Relaxed structures: Fm-3m Al(100) on C2/m Lu2Si2O7(110)

10 cells of Al(100) on 3 of Lu2Si2O7(110), with [001] along [1-1-2]; the film is strained by +1.3% and −4.0% in the plane and +1.7% along its normal. The learned potential PET-MAD placed the film on the substrate, for up to three pairs of terminations. DFT then relaxed up to 6 Å on each side of the interface, with the rest of the substrate held and the rest of the film rigid, and the same atoms of each slab alone.

The interface (Al60Lu24O84Si24), relaxed in r2SCAN+rVV10:
192
Lattice="-5.4037 5.4596 0 -8.6944 -5.4596 0 0 0 46.08" pbc="T T F"
O -9.086 -2.78 6.836
O -9.791 2.679 6.836
O -5.091 2.679 6.836
O -11.341 0.365 7.092
O -6.642 0.365 7.092
O -1.942 0.365 7.092
Lu -12.291 -1.463 7.493
Lu -7.592 -1.463 7.493
Lu -2.893 -1.463 7.493
Si -9.93 -3.809 7.75
Si -10.634 1.651 7.75
Si -5.934 1.651 7.75
O -11.047 -2.828 8.511
O -6.348 -2.828 8.511
O -7.052 2.632 8.511
O -8.972 -4.335 9.001
O -9.676 1.124 9.001
O -4.977 1.124 9.001
O -12.981 -1.112 9.443
O -8.282 -1.112 9.443
O -3.582 -1.112 9.443
Si -13.858 0.084 10.134
Si -9.159 0.084 10.134
Si -4.459 0.084 10.134
Lu -11.536 -2.468 10.602
Lu -6.837 -2.468 10.602
Lu -7.541 2.991 10.602
O -10.401 -0.593 10.928
O -5.702 -0.593 10.928
O -1.002 -0.593 10.928
O -7.546 -4.461 11.131
O -8.251 0.999 11.131
O -3.551 0.999 11.131
O -10.113 -3.196 12.212
O -5.413 -3.196 12.212
O -7.978 -1.536 12.231
O -3.279 -1.536 12.231
O -6.118 2.264 12.212
O -3.983 3.923 12.231
Lu -11.512 0.255 12.649
Lu -6.812 0.255 12.649
Lu -2.113 0.255 12.649
Si -9.185 -2.186 13.097
Si -4.486 -2.186 13.097
Si -5.191 3.274 13.097
O -10.113 -1.054 13.819
O -5.413 -1.054 13.819
O -6.118 4.406 13.819
O -8.458 -3.057 14.259
O -9.162 2.402 14.259
O -4.463 2.402 14.259
O -12.206 0.399 14.699
O -7.507 0.399 14.699
O -2.808 0.398 14.699
Si -7.73 -3.929 15.421
Si -8.434 1.531 15.421
Si -3.735 1.531 15.421
Lu -10.807 -0.91 15.869
Lu -6.108 -0.91 15.869
Lu -6.812 4.549 15.869
O -8.938 -4.578 16.287
O -6.803 -2.919 16.306
O -9.642 0.881 16.287
O -4.943 0.881 16.287
O -7.507 2.541 16.306
O -2.808 2.541 16.306
O -9.408 -1.667 17.453
O -4.709 -1.667 17.453
O -11.973 -0.008 17.472
O -7.274 -0.008 17.472
O -2.574 -0.008 17.472
O -5.413 3.792 17.453
Lu -10.103 -3.676 17.89
Lu -10.807 1.784 17.89
Lu -6.108 1.784 17.89
Si -13.181 -0.657 18.338
Si -8.481 -0.657 18.338
Si -3.782 -0.657 18.338
O -8.704 -4.985 19.06
O -9.408 0.475 19.06
O -4.709 0.475 19.06
O -12.453 -1.529 19.5
O -7.753 -1.529 19.5
O -3.054 -1.529 19.5
O -6.098 -3.533 19.94
O -6.803 1.927 19.94
O -2.103 1.927 19.94
Si -7.026 -2.4 20.662
Si -7.73 3.06 20.662
Si -3.031 3.06 20.662
Lu -10.103 0.618 21.11
Lu -5.404 0.618 21.11
Lu -0.704 0.618 21.11
O -8.233 -3.05 21.528
O -10.798 -1.39 21.547
O -6.098 -1.39 21.547
O -8.938 2.41 21.528
O -4.238 2.41 21.528
O -6.803 4.07 21.547
O -13.404 -0.137 22.503
O -8.707 -0.108 22.619
O -3.95 -0.128 22.624
O -11.204 1.449 22.82
O -6.505 1.471 22.829
O -1.834 1.521 22.796
Lu -9.352 -2.142 23.116
Lu -4.656 -2.123 23.086
Lu -5.338 3.338 23.166
Si -12.459 0.703 23.524
Si -7.798 0.841 23.589
Si -3.064 0.831 23.606
O -7.913 -3.633 24.339
O -8.631 2.048 24.306
O -11.98 -0.628 24.395
O -3.999 1.946 24.351
O -7.324 -0.278 24.701
O -2.407 -0.111 24.76
O -5.03 -1.5 25.1
O -9.807 -1.862 25.227
O -5.929 3.661 25.302
Si -10.993 -0.832 25.703
Si -6.253 -0.72 25.836
Si -1.582 -0.758 26.001
O -10.541 0.631 26.089
Lu -8.489 -3.151 26.334
Lu -9.502 2.367 26.262
Lu -4.633 2.33 26.375
O -5.846 0.595 26.693
O -6.845 -1.88 26.813
O -11.852 -1.635 26.826
O -0.809 0.447 26.806
O -2.631 -1.587 26.932
Al -11.712 -1.726 28.711
Al -6.152 0.778 28.681
Al -9.259 -4.792 28.773
Al -6.081 -1.935 28.773
Al -3.253 -1.706 28.767
Al -8.922 0.9 28.991
Al -9.047 -1.959 29.109
Al -11.88 0.928 29.057
Al -3.373 1.059 29.079
Al -5.763 3.399 29.129
Al -10.386 -0.485 30.948
Al -7.49 -0.51 30.852
Al -4.748 -0.515 30.877
Al -1.912 -0.515 30.881
Al -7.444 2.199 30.907
Al -10.495 -3.232 30.977
Al -7.692 -3.24 31.038
Al -13.183 -0.496 30.964
Al -10.246 2.263 30.967
Al -4.598 2.213 31.135
Al -9.126 -4.591 33.002
Al -11.827 -1.865 33.002
Al -6.209 -1.86 33.003
Al -3.388 -1.876 32.976
Al -9.019 -1.843 33.024
Al -8.883 0.846 32.991
Al -6.088 0.842 32.986
Al -3.236 0.82 33.04
Al -11.697 0.865 33.038
Al -6 3.604 33.034
Al -10.484 -3.235 35.074
Al -7.664 -3.235 35.074
Al -13.186 -0.506 35.074
Al -10.366 -0.506 35.074
Al -7.546 -0.506 35.074
Al -4.727 -0.506 35.074
Al -1.907 -0.506 35.074
Al -10.248 2.224 35.074
Al -7.429 2.224 35.074
Al -4.609 2.224 35.074
Al -9.134 -4.603 37.112
Al -11.836 -1.873 37.112
Al -9.017 -1.873 37.112
Al -6.197 -1.873 37.112
Al -3.377 -1.873 37.112
Al -11.718 0.857 37.112
Al -8.899 0.857 37.112
Al -6.079 0.857 37.112
Al -3.26 0.857 37.112
Al -5.961 3.587 37.112
Al -10.483 -3.237 39.166
Al -7.664 -3.237 39.166
Al -13.185 -0.507 39.166
Al -10.366 -0.507 39.166
Al -7.546 -0.507 39.166
Al -4.726 -0.507 39.166
Al -1.907 -0.507 39.166
Al -10.248 2.222 39.166
Al -7.428 2.222 39.166
Al -4.609 2.222 39.166

The strained slab of Fm-3m Al(100) alone (Al60), relaxed in r2SCAN+rVV10:
60
Lattice="-5.4037 5.4596 0 -8.6944 -5.4596 0 0 0 24" pbc="T T F"
Al -9.127 -4.595 6.895
Al -11.828 -1.865 6.895
Al -9.009 -1.865 6.895
Al -6.189 -1.865 6.895
Al -3.369 -1.865 6.895
Al -11.711 0.865 6.895
Al -8.891 0.865 6.895
Al -6.071 0.865 6.895
Al -3.252 0.865 6.895
Al -5.954 3.595 6.895
Al -10.477 -3.23 8.904
Al -7.658 -3.23 8.904
Al -13.179 -0.5 8.904
Al -10.36 -0.5 8.904
Al -7.54 -0.5 8.904
Al -4.72 -0.5 8.904
Al -1.901 -0.5 8.904
Al -10.242 2.23 8.904
Al -7.422 2.23 8.904
Al -4.603 2.23 8.904
Al -9.126 -4.594 10.955
Al -11.828 -1.864 10.955
Al -9.009 -1.864 10.955
Al -6.189 -1.864 10.955
Al -3.369 -1.864 10.955
Al -11.71 0.866 10.955
Al -8.891 0.866 10.955
Al -6.071 0.866 10.955
Al -3.252 0.866 10.955
Al -5.954 3.595 10.955
Al -10.477 -3.229 13.018
Al -7.658 -3.229 13.018
Al -13.179 -0.499 13.018
Al -10.36 -0.499 13.018
Al -7.54 -0.499 13.018
Al -4.72 -0.499 13.018
Al -1.901 -0.499 13.018
Al -10.242 2.231 13.018
Al -7.422 2.231 13.018
Al -4.603 2.231 13.018
Al -9.128 -4.596 15.056
Al -11.83 -1.867 15.056
Al -9.01 -1.867 15.056
Al -6.191 -1.867 15.056
Al -3.371 -1.867 15.056
Al -11.712 0.863 15.056
Al -8.892 0.863 15.056
Al -6.073 0.863 15.056
Al -3.253 0.863 15.056
Al -5.955 3.593 15.056
Al -10.477 -3.231 17.11
Al -7.657 -3.231 17.11
Al -13.179 -0.501 17.11
Al -10.359 -0.501 17.11
Al -7.54 -0.501 17.11
Al -4.72 -0.501 17.11
Al -1.9 -0.501 17.11
Al -10.241 2.229 17.11
Al -7.422 2.229 17.11
Al -4.602 2.229 17.11
